Relaxed point defects in SnGe4 (I41/a)

Each is one defect in a periodic cell, named by the atoms that it adds and removes. Nearby atoms may have rearranged, and its site needn't be the most stable one. Unless it was free, the lattice is the bulk crystal's, which may come from another functional.

One Sn vacancy (Ge40Sn9, charge -2), loosely relaxed in r2SCAN:
49
Lattice="0 9.2511 -5.8664 9.2511 0 -5.8664 -4.6255 -4.6255 -8.7996" pbc="T T T"
Ge 3.619 1.994 -17.57
Ge 5.61 2.694 -16.275
Sn 0.029 4.647 -16.192
Ge 1.963 0.936 -16.046
Ge 2.805 -1.095 -14.801
Sn 4.632 4.623 -14.705
Ge 0.963 2.716 -14.579
Ge -3.156 5.393 -13.465
Ge 1.009 -1.914 -13.306
Ge -0.987 1.921 -13.287
Sn 4.629 -0.055 -13.193
Ge 2.74 3.656 -13.123
Ge 6.487 5.647 -13.121
Ge 1.971 -3.764 -11.928
Ge -1.959 3.766 -11.889
Ge 7.359 3.699 -11.821
Ge 1.905 5.609 -11.809
Ge 5.636 -2.013 -11.713
Sn -0.006 -0.009 -11.741
Ge 3.684 1.892 -11.629
Ge 5.691 7.429 -11.544
Ge 7.814 8.453 -10.541
Ge 3.648 -2.716 -10.43
Ge 3.678 6.57 -10.353
Ge 5.625 2.73 -10.337
Sn -0.04 4.68 -10.276
Ge -1.873 -1.024 -10.179
Ge 1.891 0.974 -10.173
Ge 2.719 -0.985 -8.882
Ge -2.727 0.942 -8.891
Ge 6.61 0.981 -8.82
Sn 4.634 4.653 -8.781
Ge 2.646 8.263 -8.797
Ge 0.951 2.768 -8.704
Ge -1.062 -2.82 -8.642
Ge -0.923 6.6 -8.624
Ge 0.924 -1.914 -7.445
Ge -0.97 1.891 -7.418
Sn 4.656 -0.016 -7.348
Ge 8.496 1.477 -7.182
Ge 2.701 3.737 -7.227
Ge 0.756 7.762 -7.162
Ge 1.812 5.726 -5.946
Sn 0.002 -0.011 -5.818
Ge 3.667 1.923 -5.782
Ge -1.945 -0.998 -4.314
Ge 1.938 0.979 -4.286
Sn 0.005 4.629 -4.345
Ge 0.917 2.661 -2.764

One Sn vacancy (Ge40Sn9, charge -4), loosely relaxed in r2SCAN:
49
Lattice="0 9.2511 -5.8664 9.2511 0 -5.8664 -4.6255 -4.6255 -8.7996" pbc="T T T"
Ge 3.616 1.988 -17.585
Ge 5.603 2.692 -16.264
Sn 0.019 4.656 -16.195
Ge 1.946 0.959 -16.032
Ge 2.789 -1.071 -14.85
Sn 4.634 4.622 -14.702
Ge 0.941 2.731 -14.595
Ge -3.149 5.395 -13.423
Ge 1.02 -1.9 -13.297
Ge -1.008 1.904 -13.282
Sn 4.608 -0.059 -13.188
Ge 2.723 3.661 -13.122
Ge 6.518 5.639 -13.121
Ge 1.975 -3.753 -11.94
Ge -1.963 3.749 -11.909
Ge 7.37 3.696 -11.829
Ge 1.904 5.609 -11.821
Ge 5.649 -2.004 -11.707
Sn -0.012 -0.011 -11.745
Ge 3.673 1.898 -11.65
Ge 5.72 7.419 -11.573
Ge 7.815 8.462 -10.507
Ge 3.652 -2.718 -10.415
Ge 3.687 6.584 -10.363
Ge 5.62 2.723 -10.344
Sn -0.053 4.686 -10.274
Ge -1.894 -1.017 -10.168
Ge 1.893 0.968 -10.167
Ge 2.73 -0.98 -8.888
Ge -2.74 0.941 -8.892
Ge 6.613 1.004 -8.837
Sn 4.629 4.652 -8.802
Ge 2.644 8.243 -8.816
Ge -1.074 -2.815 -8.659
Ge 0.96 2.766 -8.719
Ge -0.887 6.613 -8.627
Ge 0.925 -1.915 -7.443
Ge -0.97 1.893 -7.419
Sn 4.673 -0.02 -7.342
Ge 2.718 3.701 -7.213
Ge 8.456 1.471 -7.117
Ge 0.798 7.773 -7.102
Ge 1.822 5.695 -6.005
Sn 0.004 -0.008 -5.828
Ge 3.671 1.895 -5.778
Ge -1.933 -0.978 -4.287
Ge 1.926 0.973 -4.258
Sn 0.032 4.623 -4.343
Ge 0.882 2.656 -2.757

One Sn vacancy (Ge40Sn9, charge -3, atomic moments summing to 0.7 μB), loosely relaxed in r2SCAN:
49
Lattice="0 9.2511 -5.8664 9.2511 0 -5.8664 -4.6255 -4.6255 -8.7996" pbc="T T T"
Ge 3.618 1.99 -17.578
Ge 5.606 2.692 -16.268
Sn 0.025 4.65 -16.193
Ge 1.956 0.945 -16.04
Ge 2.797 -1.085 -14.823
Sn 4.633 4.621 -14.703
Ge 0.953 2.721 -14.587
Ge -3.152 5.393 -13.444
Ge 1.014 -1.91 -13.301
Ge -0.996 1.913 -13.283
Sn 4.619 -0.057 -13.189
Ge 2.73 3.658 -13.121
Ge 6.502 5.644 -13.122
Ge 1.974 -3.76 -11.934
Ge -1.961 3.757 -11.898
Ge 7.364 3.698 -11.826
Ge 1.904 5.609 -11.815
Ge 5.641 -2.009 -11.712
Sn -0.009 -0.011 -11.744
Ge 3.68 1.896 -11.639
Ge 5.704 7.425 -11.559
Ge 7.813 8.457 -10.523
Ge 3.65 -2.718 -10.422
Ge 3.681 6.577 -10.358
Ge 5.625 2.726 -10.339
Sn -0.047 4.683 -10.274
Ge -1.882 -1.021 -10.172
Ge 1.893 0.971 -10.17
Ge 2.725 -0.983 -8.886
Ge -2.734 0.941 -8.891
Ge 6.611 0.989 -8.829
Sn 4.633 4.654 -8.792
Ge 2.646 8.255 -8.806
Ge 0.955 2.767 -8.713
Ge -1.066 -2.818 -8.65
Ge -0.905 6.607 -8.627
Ge 0.925 -1.914 -7.444
Ge -0.97 1.893 -7.418
Sn 4.663 -0.016 -7.344
Ge 8.48 1.473 -7.153
Ge 2.708 3.724 -7.222
Ge 0.773 7.772 -7.133
Ge 1.816 5.714 -5.973
Sn 0.003 -0.009 -5.822
Ge 3.667 1.913 -5.782
Ge -1.94 -0.991 -4.302
Ge 1.933 0.977 -4.272
Sn 0.017 4.626 -4.344
Ge 0.901 2.66 -2.762

One Ge vacancy (Ge39Sn10, charge -2), loosely relaxed in r2SCAN:
49
Lattice="0 9.2511 -5.8664 9.2511 0 -5.8664 -4.6255 -4.6255 -8.7996" pbc="T T T"
Ge 3.639 1.941 -17.493
Ge 5.636 2.754 -16.277
Ge 1.894 0.97 -16.034
Sn -0.041 4.744 -16.044
Ge 2.757 -0.987 -14.75
Sn 4.596 4.629 -14.703
Ge 0.936 2.743 -14.559
Sn -4.181 4.818 -14.318
Ge 0.959 -1.883 -13.302
Ge -1.028 1.99 -13.266
Sn 4.7 -0.136 -13.167
Ge 6.519 5.599 -13.153
Ge 2.739 3.637 -13.112
Ge -2.133 3.967 -12.049
Ge 5.821 -2.284 -11.888
Ge 1.884 -3.663 -11.794
Ge 7.366 3.655 -11.84
Ge 1.879 5.6 -11.826
Sn -0.042 0.029 -11.728
Ge 3.703 1.84 -11.653
Ge 5.64 7.37 -11.631
Ge 3.751 -2.682 -10.478
Ge 5.617 2.718 -10.355
Sn -0.101 4.619 -10.369
Ge 3.673 6.55 -10.378
Ge 1.904 0.957 -10.197
Ge 7.462 8.358 -10.243
Ge -1.846 -1.056 -10.127
Ge 2.71 -1.017 -8.91
Ge -2.732 0.937 -8.905
Ge 6.564 0.94 -8.873
Sn 4.625 4.631 -8.804
Ge 2.756 8.286 -8.835
Ge 0.935 2.738 -8.746
Ge -0.93 6.549 -8.714
Ge -1.372 -2.914 -8.389
Ge 0.863 -1.987 -7.528
Sn 4.616 -0.014 -7.361
Ge -0.958 1.854 -7.438
Ge 0.931 7.461 -7.363
Ge 8.351 1.802 -7.348
Ge 2.709 3.661 -7.264
Ge 1.89 5.627 -5.969
Sn 0.026 -0.063 -5.858
Ge 3.645 1.886 -5.774
Ge -1.956 -1.02 -4.383
Sn -0.008 4.65 -4.402
Ge 1.888 0.967 -4.291
Ge 0.957 2.752 -2.805

One Ge vacancy (Ge39Sn10, charge -4), loosely relaxed in r2SCAN:
49
Lattice="0 9.2511 -5.8664 9.2511 0 -5.8664 -4.6255 -4.6255 -8.7996" pbc="T T T"
Ge 3.663 1.933 -17.496
Ge 5.686 2.772 -16.291
Ge 1.902 0.97 -16.022
Sn -0.045 4.736 -16.04
Ge 2.774 -0.981 -14.778
Sn 4.605 4.621 -14.715
Ge 0.927 2.734 -14.571
Sn -4.208 4.831 -14.346
Ge 0.997 -1.897 -13.283
Ge -1.024 1.977 -13.219
Sn 4.7 -0.111 -13.148
Ge 2.726 3.654 -13.108
Ge 6.518 5.599 -13.137
Ge -2.117 4.024 -12.127
Ge 5.798 -2.279 -11.929
Ge 1.898 -3.679 -11.801
Ge 7.365 3.661 -11.845
Ge 1.857 5.603 -11.828
Sn -0.038 -0.002 -11.731
Ge 3.671 1.857 -11.67
Ge 5.642 7.373 -11.629
Ge 3.751 -2.679 -10.457
Ge 5.605 2.714 -10.361
Ge 3.66 6.542 -10.375
Sn -0.112 4.599 -10.35
Ge 1.899 0.95 -10.168
Ge 7.473 8.342 -10.223
Ge -1.855 -1.056 -10.093
Ge 2.71 -1.022 -8.907
Ge 6.555 0.939 -8.901
Ge -2.748 0.955 -8.929
Ge 2.748 8.286 -8.85
Sn 4.627 4.631 -8.809
Ge 0.946 2.748 -8.739
Ge -0.938 6.545 -8.722
Ge -1.374 -2.919 -8.403
Ge 0.855 -1.977 -7.503
Sn 4.622 -0.014 -7.35
Ge 8.338 1.784 -7.351
Ge -0.97 1.863 -7.432
Ge 0.933 7.458 -7.353
Ge 2.717 3.656 -7.241
Ge 1.909 5.628 -5.976
Sn 0.006 -0.051 -5.86
Ge 3.662 1.889 -5.766
Ge -1.975 -1.028 -4.375
Sn 0.012 4.641 -4.396
Ge 1.891 0.963 -4.283
Ge 0.966 2.742 -2.809

One Ge vacancy (Ge39Sn10, charge -1, atomic moments summing to 0.6 μB), loosely relaxed in r2SCAN:
49
Lattice="0 9.2511 -5.8664 9.2511 0 -5.8664 -4.6255 -4.6255 -8.7996" pbc="T T T"
Ge 3.625 1.922 -17.478
Ge 5.614 2.746 -16.272
Ge 1.882 0.966 -16.023
Sn -0.04 4.762 -16.028
Ge 2.744 -0.986 -14.75
Sn 4.592 4.631 -14.706
Ge 0.94 2.751 -14.558
Sn -4.249 4.751 -14.283
Ge 0.96 -1.9 -13.307
Ge -1.005 1.946 -13.278
Sn 4.675 -0.073 -13.191
Ge 2.736 3.653 -13.103
Ge 6.514 5.597 -13.148
Ge -2.138 3.877 -12.067
Ge 5.739 -2.188 -11.902
Ge 1.872 -3.671 -11.792
Ge 7.369 3.656 -11.842
Ge 1.876 5.622 -11.829
Sn -0.032 0.005 -11.728
Ge 3.698 1.869 -11.634
Ge 5.628 7.36 -11.63
Ge 3.728 -2.694 -10.472
Sn -0.119 4.64 -10.387
Ge 3.663 6.543 -10.365
Ge 5.633 2.717 -10.347
Ge 1.903 0.959 -10.203
Ge 7.42 8.324 -10.208
Ge -1.829 -1.057 -10.124
Ge 2.744 -0.991 -8.922
Ge -2.727 0.938 -8.926
Ge 6.589 0.937 -8.868
Ge 0.915 2.737 -8.764
Sn 4.62 4.629 -8.797
Ge 2.767 8.299 -8.83
Ge -0.947 6.561 -8.702
Ge -1.305 -2.864 -8.369
Ge 0.914 -1.957 -7.543
Sn 4.639 -0.014 -7.361
Ge -0.97 1.857 -7.446
Ge 0.962 7.434 -7.366
Ge 8.386 1.817 -7.343
Ge 2.695 3.644 -7.28
Ge 1.897 5.602 -5.967
Sn 0.045 -0.054 -5.881
Ge 3.644 1.883 -5.783
Ge -1.926 -1.024 -4.408
Sn -0.008 4.645 -4.392
Ge 1.894 0.965 -4.291
Ge 0.987 2.752 -2.803

One Ge vacancy (Ge39Sn10, charge -3, atomic moments summing to 0.7 μB), loosely relaxed in r2SCAN:
49
Lattice="0 9.2511 -5.8664 9.2511 0 -5.8664 -4.6255 -4.6255 -8.7996" pbc="T T T"
Ge 3.649 1.937 -17.495
Ge 5.658 2.761 -16.28
Ge 1.896 0.969 -16.028
Sn -0.044 4.739 -16.041
Ge 2.767 -0.985 -14.765
Sn 4.599 4.627 -14.709
Ge 0.933 2.739 -14.565
Sn -4.193 4.825 -14.331
Ge 0.978 -1.888 -13.293
Sn 4.701 -0.126 -13.158
Ge -1.027 1.985 -13.244
Ge 2.735 3.643 -13.109
Ge 6.519 5.597 -13.146
Ge -2.124 3.991 -12.079
Ge 5.81 -2.285 -11.909
Ge 1.89 -3.67 -11.799
Ge 7.367 3.657 -11.844
Ge 1.869 5.6 -11.828
Sn -0.039 0.016 -11.73
Ge 3.688 1.847 -11.659
Ge 5.64 7.37 -11.631
Ge 3.75 -2.681 -10.468
Ge 5.612 2.718 -10.358
Sn -0.104 4.612 -10.356
Ge 3.666 6.548 -10.376
Ge 1.903 0.951 -10.181
Ge 7.466 8.35 -10.234
Ge -1.849 -1.056 -10.112
Ge 2.712 -1.021 -8.906
Ge -2.738 0.944 -8.917
Ge 6.559 0.94 -8.889
Sn 4.625 4.632 -8.807
Ge 2.751 8.289 -8.844
Ge 0.941 2.742 -8.742
Ge -0.936 6.55 -8.718
Ge -1.375 -2.915 -8.397
Ge 0.859 -1.984 -7.517
Sn 4.621 -0.014 -7.355
Ge 8.345 1.792 -7.351
Ge -0.962 1.856 -7.435
Ge 0.932 7.462 -7.359
Ge 2.712 3.661 -7.252
Ge 1.897 5.629 -5.973
Sn 0.018 -0.059 -5.86
Ge 3.654 1.889 -5.772
Ge -1.966 -1.023 -4.381
Sn 0.001 4.647 -4.398
Ge 1.889 0.967 -4.289
Ge 0.962 2.749 -2.808

One interstitial Sn atom (Ge40Sn11, charge +2), loosely relaxed in r2SCAN:
51
Lattice="0 9.2511 -5.8664 9.2511 0 -5.8664 -4.6255 -4.6255 -8.7996" pbc="T T T"
Ge 3.649 1.889 -17.399
Ge 5.6 2.709 -16.138
Sn 0.112 4.576 -16.095
Ge 1.894 0.938 -15.969
Ge 2.753 -0.963 -14.685
Sn 4.628 4.627 -14.614
Ge 0.999 2.689 -14.491
Ge 0.978 -1.893 -13.257
Ge -0.945 1.86 -13.247
Sn 4.611 0.048 -13.123
Ge 2.742 3.666 -13.052
Sn -2.746 5.598 -12.969
Ge 6.515 5.594 -13.048
Ge 1.921 -3.601 -11.796
Ge 7.34 3.656 -11.799
Ge 1.864 5.567 -11.791
Sn 0.062 0.01 -11.708
Ge -1.841 3.525 -11.7
Ge 3.647 1.93 -11.578
Ge 5.551 7.332 -11.597
Sn 9.005 9.119 -11.638
Ge 5.535 -1.756 -11.484
Ge 3.652 -2.722 -10.272
Ge 5.602 2.729 -10.32
Ge 3.656 6.412 -10.348
Sn 0.015 4.602 -10.191
Ge -2.76 -3.758 -10.134
Ge -1.841 -0.89 -10.14
Ge 1.912 0.985 -10.109
Ge 7.196 8.216 -9.999
Ge 2.779 8.227 -8.923
Ge 2.776 -0.927 -8.849
Ge -2.734 0.969 -8.8
Ge 6.514 0.994 -8.842
Ge -0.809 -2.644 -8.666
Sn 4.641 4.595 -8.735
Ge -1.002 6.506 -8.681
Ge 0.989 2.726 -8.64
Ge -0.953 1.909 -7.377
Ge 8.269 1.917 -7.387
Ge 0.963 7.301 -7.41
Ge 1.09 -1.825 -7.328
Sn 4.652 0.015 -7.273
Ge 2.738 3.651 -7.186
Ge 1.921 5.587 -5.918
Sn -0.027 0.012 -5.814
Ge 3.677 1.906 -5.737
Sn -0.054 4.72 -4.413
Ge 1.904 0.99 -4.308
Ge -1.886 -0.935 -4.215
Ge 0.96 2.844 -2.869

One interstitial Sn atom (Ge40Sn11, charge +4), loosely relaxed in r2SCAN:
51
Lattice="0 9.2511 -5.8664 9.2511 0 -5.8664 -4.6255 -4.6255 -8.7996" pbc="T T T"
Ge 3.69 1.856 -17.509
Sn 0.093 4.562 -16.305
Ge 5.575 2.638 -16.158
Ge 1.921 0.965 -16.076
Ge 2.718 -0.939 -14.74
Ge 1.03 2.754 -14.637
Sn 4.62 4.634 -14.623
Ge -0.918 1.823 -13.524
Ge 0.962 -1.9 -13.34
Sn 4.587 0.013 -13.188
Ge 2.731 3.631 -13.117
Ge 6.524 5.59 -13.095
Ge 1.96 -3.619 -11.9
Sn 0.044 0.036 -11.812
Ge 7.351 3.664 -11.815
Sn -2.747 5.552 -11.801
Ge 1.926 5.578 -11.837
Ge -1.685 3.149 -11.656
Ge 3.638 1.918 -11.62
Ge 5.606 7.372 -11.642
Ge 5.33 -1.503 -11.183
Ge 5.569 2.773 -10.394
Ge 3.678 6.508 -10.392
Ge -1.88 -0.873 -10.29
Sn 0.062 4.581 -10.274
Ge 3.465 -2.703 -10.181
Ge 1.871 0.99 -10.193
Ge 7.395 8.249 -10.164
Ge 7.353 -0.818 -9.992
Ge -0.598 -2.563 -9.006
Ge 2.731 8.267 -8.966
Ge 2.637 -0.874 -8.775
Ge -2.702 0.901 -8.795
Ge 6.454 1.126 -8.82
Sn 4.627 4.642 -8.801
Ge 0.979 2.691 -8.661
Ge -1.021 6.488 -8.737
Ge -2.56 -3.763 -8.436
Ge 1.005 7.227 -7.583
Ge 8.256 1.993 -7.452
Ge -0.966 1.918 -7.413
Ge 0.964 -1.832 -7.292
Sn 4.618 0.032 -7.315
Ge 2.753 3.628 -7.272
Sn 9.047 -0.162 -6.153
Ge 1.854 5.534 -6.021
Sn -0.083 0.046 -5.788
Ge 3.636 1.894 -5.755
Sn 0.011 4.603 -4.418
Ge 1.88 0.98 -4.308
Ge 0.975 2.723 -2.834

One interstitial Sn atom (Ge40Sn11, charge -2), loosely relaxed in r2SCAN:
51
Lattice="0 9.2511 -5.8664 9.2511 0 -5.8664 -4.6255 -4.6255 -8.7996" pbc="T T T"
Ge 3.63 1.913 -17.487
Ge 5.567 2.753 -16.23
Sn 0.066 4.619 -16.112
Ge 1.896 0.985 -15.984
Sn 4.598 4.641 -14.659
Ge 2.679 -0.903 -14.645
Ge 0.974 2.736 -14.516
Ge 0.765 -1.974 -13.467
Sn 4.626 0.027 -13.167
Ge -0.961 1.85 -13.246
Ge 2.75 3.628 -13.063
Ge -2.784 5.577 -13.118
Ge 6.505 5.565 -13.077
Ge 1.847 -3.613 -11.901
Ge -1.926 3.645 -11.866
Ge 1.875 5.584 -11.857
Ge 7.352 3.652 -11.797
Sn 0.101 -0.044 -11.728
Sn 9.212 9.226 -11.75
Ge 5.508 -1.947 -11.634
Ge 3.666 1.894 -11.579
Ge 5.602 7.345 -11.638
Ge 3.581 -2.794 -10.413
Ge 3.668 6.459 -10.376
Ge 5.593 2.738 -10.306
Sn -0.054 4.651 -10.317
Ge -1.816 -0.832 -10.071
Ge 1.9 0.976 -10.107
Ge 7.333 8.282 -10.145
Ge 2.78 -1.02 -8.934
Ge 6.485 0.951 -8.872
Ge -2.759 1.061 -8.841
Ge 0.96 2.821 -8.757
Ge 2.815 8.156 -8.814
Ge -1.029 -2.772 -8.735
Sn 4.616 4.61 -8.738
Ge -1.058 6.515 -8.744
Ge 0.97 -2.002 -7.565
Ge -0.974 1.995 -7.483
Ge 0.937 7.223 -7.372
Sn 4.581 0.017 -7.265
Ge 8.202 1.983 -7.314
Ge 2.727 3.556 -7.206
Sn 0.147 0.038 -6.179
Ge 2.594 1.318 -6.131
Ge 1.929 5.496 -5.926
Ge -1.929 -0.959 -4.437
Sn -0.003 4.632 -4.359
Ge 3.088 1.514 -3.721
Sn 0.523 0.298 -3.423
Ge 0.998 2.89 -2.657

One interstitial Sn atom (Ge40Sn11, charge -4), loosely relaxed in r2SCAN:
51
Lattice="0 9.2511 -5.8664 9.2511 0 -5.8664 -4.6255 -4.6255 -8.7996" pbc="T T T"
Ge 3.621 1.889 -17.46
Ge 5.567 2.723 -16.199
Sn -0.086 4.521 -16.231
Ge 1.909 0.961 -15.913
Ge 2.727 -0.966 -14.629
Sn 4.598 4.603 -14.622
Ge 0.931 2.749 -14.512
Ge 0.829 -1.962 -13.382
Ge -0.945 1.803 -13.202
Ge -2.773 5.528 -13.155
Sn 4.627 0.009 -13.131
Ge 2.715 3.608 -13.052
Ge 6.491 5.507 -13.018
Ge 1.828 -3.666 -11.86
Ge -1.933 3.617 -11.858
Ge 1.888 5.607 -11.871
Sn 0.05 -0.093 -11.654
Ge 7.358 3.624 -11.726
Ge 5.552 -1.994 -11.645
Ge 3.672 1.893 -11.563
Ge 5.6 7.318 -11.614
Ge 3.622 -2.858 -10.442
Sn -0.077 4.718 -10.356
Ge 3.661 6.457 -10.356
Ge 5.603 2.687 -10.255
Ge 1.899 0.978 -10.106
Ge 7.352 8.269 -10.141
Ge -1.908 -0.872 -10.035
Ge 2.829 -1.058 -9.001
Ge 2.588 8.2 -9.005
Ge -1.016 -2.804 -8.766
Ge 6.519 0.902 -8.849
Ge -2.754 1.041 -8.799
Ge 0.965 2.901 -8.828
Sn 4.674 4.625 -8.741
Ge -1.084 6.477 -8.657
Ge 1.009 -2.023 -7.643
Ge -0.965 2.085 -7.541
Ge 8.286 1.964 -7.372
Ge 0.98 7.174 -7.369
Sn 4.628 -0.046 -7.313
Ge 2.714 3.648 -7.272
Sn 0.518 0.245 -6.507
Ge 2.831 1.474 -6.192
Sn -0.037 9.174 -5.924
Ge 1.893 5.481 -5.841
Ge -1.936 -1.057 -4.35
Sn -0.006 4.573 -4.278
Sn 0.368 0.178 -3.806
Ge 3.125 1.609 -3.792
Ge 1.088 2.726 -2.795

One interstitial Sn atom (Ge40Sn11, charge -1, atomic moments summing to 0.5 μB), loosely relaxed in r2SCAN:
51
Lattice="0 9.2511 -5.8664 9.2511 0 -5.8664 -4.6255 -4.6255 -8.7996" pbc="T T T"
Ge 3.614 1.908 -17.485
Ge 5.558 2.747 -16.238
Sn 0.095 4.611 -16.094
Ge 1.878 0.972 -15.991
Ge 2.679 -0.91 -14.661
Sn 4.593 4.639 -14.676
Ge 0.981 2.721 -14.509
Ge 0.783 -1.983 -13.469
Ge -0.968 1.854 -13.259
Sn 4.614 0.036 -13.174
Ge 2.75 3.639 -13.07
Ge -2.776 5.578 -13.122
Ge 6.493 5.576 -13.1
Ge 1.86 -3.609 -11.905
Ge -1.935 3.641 -11.87
Ge 1.863 5.588 -11.863
Ge 7.34 3.661 -11.816
Ge 5.54 -1.92 -11.659
Sn 0.07 -0.051 -11.747
Sn 9.21 9.215 -11.733
Ge 3.656 1.901 -11.589
Ge 5.583 7.341 -11.641
Ge 3.62 -2.774 -10.432
Ge 3.66 6.439 -10.382
Ge 5.592 2.731 -10.324
Sn -0.057 4.642 -10.328
Ge -1.832 -0.846 -10.075
Ge 1.887 0.968 -10.137
Ge 7.319 8.273 -10.15
Ge 2.763 -1.019 -8.959
Ge 6.486 0.956 -8.878
Ge -2.772 1.054 -8.853
Ge 0.941 2.801 -8.772
Ge 2.845 8.124 -8.797
Ge -1.022 -2.773 -8.734
Sn 4.606 4.582 -8.741
Ge -1.031 6.509 -8.745
Ge 0.965 -1.975 -7.556
Ge -0.99 1.989 -7.491
Ge 0.945 7.224 -7.363
Sn 4.565 -0.01 -7.303
Ge 8.193 1.963 -7.308
Ge 2.69 3.559 -7.222
Sn 0.162 0.069 -6.161
Ge 2.735 1.393 -6.007
Ge 1.917 5.491 -5.92
Ge -1.895 -0.954 -4.43
Sn -0.032 4.642 -4.376
Ge 3.116 1.53 -3.576
Sn 0.548 0.296 -3.382
Ge 0.952 2.92 -2.655

One interstitial Sn atom (Ge40Sn11, charge -3, atomic moments summing to 0.5 μB), loosely relaxed in r2SCAN:
51
Lattice="0 9.2511 -5.8664 9.2511 0 -5.8664 -4.6255 -4.6255 -8.7996" pbc="T T T"
Ge 3.625 1.902 -17.484
Ge 5.569 2.732 -16.224
Sn -0.005 4.595 -16.195
Ge 1.893 0.977 -15.969
Ge 2.695 -0.921 -14.653
Sn 4.606 4.616 -14.649
Ge 0.94 2.744 -14.538
Ge 0.811 -1.95 -13.422
Sn 4.619 0.01 -13.155
Ge -0.952 1.818 -13.23
Ge 2.734 3.602 -13.079
Ge -2.791 5.547 -13.15
Ge 6.525 5.543 -13.083
Ge 1.853 -3.643 -11.908
Ge -1.933 3.624 -11.878
Ge 1.884 5.566 -11.871
Ge 7.363 3.645 -11.775
Sn 0.09 -0.061 -11.688
Ge 5.521 -1.979 -11.644
Ge 3.666 1.886 -11.578
Ge 5.607 7.317 -11.649
Ge 3.593 -2.832 -10.426
Ge 3.669 6.443 -10.384
Ge 5.6 2.72 -10.298
Sn -0.063 4.648 -10.342
Ge 7.348 8.266 -10.171
Ge -1.846 -0.851 -10.052
Ge 1.908 0.97 -10.097
Ge 2.81 -1.044 -8.957
Ge 6.53 0.925 -8.897
Ge 2.732 8.153 -8.894
Ge -1.023 -2.792 -8.751
Ge -2.759 1.048 -8.822
Ge 0.963 2.837 -8.776
Sn 4.63 4.604 -8.747
Ge -1.042 6.508 -8.75
Ge 0.993 -2.029 -7.597
Ge -0.967 2.012 -7.495
Ge 0.987 7.149 -7.372
Sn 4.629 -0.015 -7.303
Ge 8.247 1.984 -7.341
Ge 2.727 3.566 -7.227
Sn 0.244 0.067 -6.268
Ge 2.669 1.33 -6.191
Ge 1.913 5.451 -5.868
Sn -0.026 9.182 -5.938
Ge -1.889 -0.985 -4.477
Sn -0.006 4.59 -4.308
Ge 3.132 1.611 -3.812
Sn 0.517 0.256 -3.533
Ge 1.057 2.811 -2.714

One interstitial Ge atom (Ge41Sn10, charge -2), loosely relaxed in r2SCAN:
51
Lattice="0 9.2511 -5.8664 9.2511 0 -5.8664 -4.6255 -4.6255 -8.7996" pbc="T T T"
Ge 3.641 1.883 -17.474
Ge 5.567 2.749 -16.211
Sn 0.009 4.664 -16.146
Ge 1.901 0.978 -15.969
Ge 2.695 -0.924 -14.636
Ge 0.937 2.753 -14.55
Sn 4.573 4.632 -14.643
Ge 0.781 -2.004 -13.475
Ge -0.974 1.845 -13.257
Sn 4.642 0 -13.145
Ge 2.708 3.63 -13.065
Ge -2.8 5.585 -13.109
Ge 6.471 5.562 -13.053
Ge 1.874 -3.608 -11.886
Ge -1.944 3.641 -11.87
Ge 7.327 3.641 -11.795
Ge 1.853 5.593 -11.842
Sn 0.086 -0.065 -11.744
Sn 9.194 9.225 -11.745
Ge 5.599 -1.917 -11.576
Ge 3.644 1.886 -11.593
Ge 5.576 7.356 -11.611
Ge 3.629 -2.782 -10.418
Ge 3.626 6.49 -10.352
Ge 5.571 2.726 -10.307
Sn -0.089 4.67 -10.316
Ge -1.849 -0.86 -10.097
Ge 1.885 0.964 -10.114
Ge 7.334 8.266 -10.127
Ge 2.779 -1.034 -8.941
Ge 6.518 0.937 -8.903
Ge -2.761 1.035 -8.839
Ge 0.93 2.826 -8.783
Sn 4.626 4.63 -8.753
Ge 2.676 8.154 -8.794
Ge -1.034 -2.743 -8.705
Ge -1.092 6.517 -8.715
Ge 0.972 -1.967 -7.532
Ge -0.976 1.981 -7.473
Ge 0.874 7.209 -7.35
Sn 4.623 -0.013 -7.324
Ge 8.184 1.953 -7.328
Ge 2.699 3.615 -7.261
Sn 0.379 0.172 -6.161
Ge 2.749 1.409 -6.165
Ge 1.884 5.496 -5.905
Ge -1.77 -0.918 -4.42
Sn -0.019 4.572 -4.34
Ge 3.083 1.464 -3.708
Ge 0.599 0.319 -3.524
Ge 0.966 2.768 -2.673

One interstitial Ge atom (Ge41Sn10, charge -4), loosely relaxed in r2SCAN:
51
Lattice="0 9.2511 -5.8664 9.2511 0 -5.8664 -4.6255 -4.6255 -8.7996" pbc="T T T"
Ge 3.332 1.715 -17.779
Ge 5.44 2.72 -16.369
Sn 0.072 4.562 -16.158
Ge 1.71 0.869 -16.121
Ge 2.738 -0.96 -14.829
Ge 1.17 2.733 -14.609
Sn 4.865 4.613 -14.612
Ge -0.807 2.007 -13.368
Ge 0.981 -1.875 -13.346
Sn 4.692 -0.016 -13.292
Ge 2.895 3.636 -13.122
Ge -2.656 5.563 -13.132
Ge 6.62 5.719 -12.985
Sn -3.663 0.506 -12.46
Ge 1.933 -3.612 -11.84
Sn -0.061 -0.003 -11.792
Ge -1.866 3.651 -11.811
Ge 2.011 5.53 -11.826
Ge 5.642 -1.915 -11.688
Ge 3.716 1.832 -11.658
Ge 5.526 7.511 -11.715
Ge 7.207 4.587 -10.876
Ge -2.009 -1.119 -10.353
Ge 3.749 -2.777 -10.333
Ge 1.894 0.92 -10.266
Ge 5.514 2.827 -10.29
Sn 0.072 4.583 -10.281
Ge 3.845 6.29 -10.333
Ge 7.295 8.345 -10.231
Ge -2.751 0.905 -9.128
Ge 2.731 -0.995 -8.961
Ge 6.511 0.966 -9.012
Ge 2.899 8.084 -8.954
Sn -4.611 -4.6 -8.817
Ge -0.923 -2.768 -8.783
Ge 0.825 2.555 -8.76
Ge -0.922 6.505 -8.721
Sn 4.209 4.335 -8.517
Ge 1.044 -2.042 -7.473
Ge -1.174 1.831 -7.473
Ge 8.239 1.848 -7.48
Ge 1.025 7.423 -7.502
Sn 4.563 0.124 -7.431
Ge 1.927 3.49 -6.73
Sn 0.022 -0.094 -6.045
Ge 1.968 5.806 -5.972
Ge 3.586 1.906 -5.767
Ge -0.217 2.987 -5.315
Ge -1.825 -0.995 -4.36
Ge 1.976 0.642 -4.384
Ge 0.864 2.422 -3.09
